Relaxed crystal structures

Ba5(BO3)3Br (C2221), relaxed in r2SCAN:
{"group": "C222_1", "cell": {"a": 10.54, "b": 14.84, "c": 8.07}, "sites": [["Ba", "4a", 0.2417, 0, 0], ["Ba", "4b", 0, 0.36, 0.25], ["Ba", "4b", 0, 0.6385, 0.25], ["Ba", "8c", 0.1394, 0.1314, 0.4334], ["B", "4a", 0.6236, 0, 0], ["B", "8c", 0.192, 0.209, 0.0298], ["O", "4a", 0.4914, 0, 0], ["O", "8c", 0.12, 0.1489, 0.1198], ["O", "8c", 0.1402, 0.2914, 0.986], ["O", "8c", 0.183, 0.3124, 0.4878], ["O", "8c", 0.186, 0.4994, 0.8494], ["Br", "4b", 0, 0.9433, 0.25]]}

Sr5(BO3)3Cl (C2221), relaxed in r2SCAN:
{"group": "C222_1", "cell": {"a": 10.015, "b": 14.205, "c": 7.429}, "sites": [["Sr", "4a", 0.2391, 0, 0], ["Sr", "4b", 0, 0.3623, 0.25], ["Sr", "4b", 0, 0.6345, 0.25], ["Sr", "8c", 0.1333, 0.1284, 0.4367], ["B", "4a", 0.6298, 0, 0], ["B", "8c", 0.197, 0.212, 0.029], ["O", "4a", 0.491, 0, 0], ["O", "8c", 0.1178, 0.1471, 0.1147], ["O", "8c", 0.1459, 0.2994, 0.9865], ["O", "8c", 0.1703, 0.3097, 0.4896], ["O", "8c", 0.1957, 0.4997, 0.8376], ["Cl", "4b", 0, 0.9472, 0.25]]}

LiBF4 (F222), relaxed in r2SCAN:
{"group": "F222", "cell": {"a": 4.441, "b": 15.554, "c": 17.146}, "sites": [["Li", "4a", 0, 0, 0], ["Li", "8i", 0.25, 0.6301, 0.25], ["B", "4c", 0.25, 0.25, 0.25], ["B", "8g", 0, 0, 0.3795], ["F", "16k", 0.0643, 0.1976, 0.2041], ["F", "16k", 0.1371, 0.0622, 0.6678], ["F", "16k", 0.2169, 0.0397, 0.4263]]}

Sr2(BH4)3Cl (Cmcm), relaxed in r2SCAN:
{"group": "Cmcm", "cell": {"a": 10.049, "b": 9.862, "c": 8.745}, "sites": [["Sr", "4a", 0, 0, 0], ["Sr", "4c", 0, 0.4988, 0.25], ["B", "4c", 0, 0.1865, 0.25], ["B", "8e", 0.3076, 0, 0], ["H", "8f", 0, 0.2543, 0.134], ["H", "8g", 0.0997, 0.1161, 0.25], ["H", "16h", 0.1236, 0.4004, 0.5245], ["H", "16h", 0.2409, 0.025, 0.6124], ["Cl", "4c", 0, 0.802, 0.25]]}

Ca2(BH4)3Cl (C2221), relaxed in r2SCAN:
{"group": "C222_1", "cell": {"a": 9.422, "b": 9.67, "c": 8.335}, "sites": [["Ca", "4a", -0.0016, 0, 0], ["Cl", "4a", 0.3041, 0, 0], ["B", "4a", 0.6922, 0, 0], ["Ca", "4b", 0, 0.503, 0.25], ["B", "4b", 0, 0.2041, 0.25], ["B", "4b", 0, 0.8072, 0.25], ["H", "8c", 0.7629, 0.0262, 0.118], ["H", "8c", 0.6195, 0.8984, 0.0266], ["H", "8c", 0.0937, 0.1344, 0.1905], ["H", "8c", 0.0595, 0.2727, 0.3516], ["H", "8c", 0.8981, 0.878, 0.2865], ["H", "8c", 1.0369, 0.7381, 0.3643]]}

Sr2AlH4(BH4)2Cl (C2221), relaxed in r2SCAN:
{"group": "C222_1", "cell": {"a": 9.625, "b": 11.344, "c": 9.253}, "sites": [["Sr", "4a", 0.0077, 0, 0], ["Cl", "4a", 0.3053, 0, 0], ["B", "4a", 0.6839, 0, 0], ["Sr", "4b", 0, 0.5322, 0.25], ["Al", "4b", 0, 0.2468, 0.25], ["B", "4b", 0, 0.8396, 0.25], ["H", "8c", 0.755, 0.0321, 0.1022], ["H", "8c", 0.6116, 0.9167, 0.0369], ["H", "8c", 0.0688, 0.1625, 0.131], ["H", "8c", 0.1182, 0.3323, 0.3107], ["H", "8c", 0.8957, 0.9016, 0.2548], ["H", "8c", 0.0049, 0.7791, 0.3595]]}

SrCa(BH4)3F (C2221), relaxed in r2SCAN:
{"group": "C222_1", "cell": {"a": 8.666, "b": 10.254, "c": 8.151}, "sites": [["Sr", "4a", 0.0643, 0, 0], ["F", "4a", 0.3416, 0, 0], ["B", "4a", 0.7139, 0, 0], ["Ca", "4b", 0, 0.5103, 0.25], ["B", "4b", 0, 0.2342, 0.25], ["B", "4b", 0, 0.796, 0.25], ["H", "8c", 0.791, 0.0417, 0.1126], ["H", "8c", 0.6361, 0.9086, 0.0454], ["H", "8c", 0.1017, 0.1694, 0.1871], ["H", "8c", 0.0665, 0.2984, 0.3528], ["H", "8c", 0.8836, 0.863, 0.252], ["H", "8c", 0.0061, 0.7313, 0.3745]]}

Sr2(BH4)3Br (Cmcm), relaxed in r2SCAN:
{"group": "Cmcm", "cell": {"a": 10.001, "b": 10.253, "c": 8.764}, "sites": [["Sr", "4a", 0, 0, 0], ["Sr", "4c", 0, 0.4859, 0.25], ["B", "4c", 0, 0.1828, 0.25], ["B", "8e", 0.3091, 0, 0], ["H", "8f", 0, 0.2482, 0.1341], ["H", "8g", 0.1003, 0.1149, 0.25], ["H", "16h", 0.1218, 0.4043, 0.5247], ["H", "16h", 0.2418, 0.0235, 0.6122], ["Br", "4c", 0, 0.7944, 0.25]]}

BaSr(BH4)3Cl (Cmcm), relaxed in r2SCAN:
{"group": "Cmcm", "cell": {"a": 10.25, "b": 10.119, "c": 9.022}, "sites": [["Ba", "4c", 0, 0.4995, 0.25], ["Sr", "4a", 0, 0, 0], ["B", "4c", 0, 0.8223, 0.25], ["B", "8e", 0.3023, 0, 0], ["H", "8f", 0, 0.2443, 0.6376], ["H", "8g", 0.0974, 0.8911, 0.25], ["H", "16h", 0.1295, 0.4011, 0.0097], ["H", "16h", 0.2369, 0.0103, 0.1118], ["Cl", "4c", 0, 0.1897, 0.25]]}

Sr2(BH4)3F (Cmcm), relaxed in r2SCAN:
{"group": "Cmcm", "cell": {"a": 10.347, "b": 8.717, "c": 8.612}, "sites": [["Sr", "4a", 0, 0, 0], ["Sr", "4c", 0, 0.4458, 0.25], ["B", "4c", 0, 0.7931, 0.25], ["B", "8e", 0.2953, 0, 0], ["H", "8f", 0, 0.2836, 0.6331], ["H", "8g", 0.097, 0.8719, 0.25], ["H", "16h", 0.1388, 0.3884, 0.0319], ["H", "16h", 0.2314, 0.0383, 0.1117], ["F", "4c", 0, 0.1714, 0.25]]}

Ca2(BF4)3Cl (C2221), relaxed in r2SCAN:
{"group": "C222_1", "cell": {"a": 9.638, "b": 10.885, "c": 10.252}, "sites": [["Ca", "4a", 0.0592, 0, 0], ["Cl", "4a", 0.3403, 0, 0], ["B", "4a", 0.7462, 0, 0], ["Ca", "4b", 0, 0.487, 0.25], ["B", "4b", 0, 0.2137, 0.25], ["B", "4b", 0, 0.7644, 0.25], ["F", "8c", 0.8319, 0.0836, 0.0631], ["F", "8c", 0.6615, 0.9409, 0.0926], ["F", "8c", 0.0791, 0.138, 0.1671], ["F", "8c", 0.0871, 0.291, 0.3208], ["F", "8c", 0.0038, 0.8411, 0.1395], ["F", "8c", 0.8843, 0.6872, 0.2497]]}
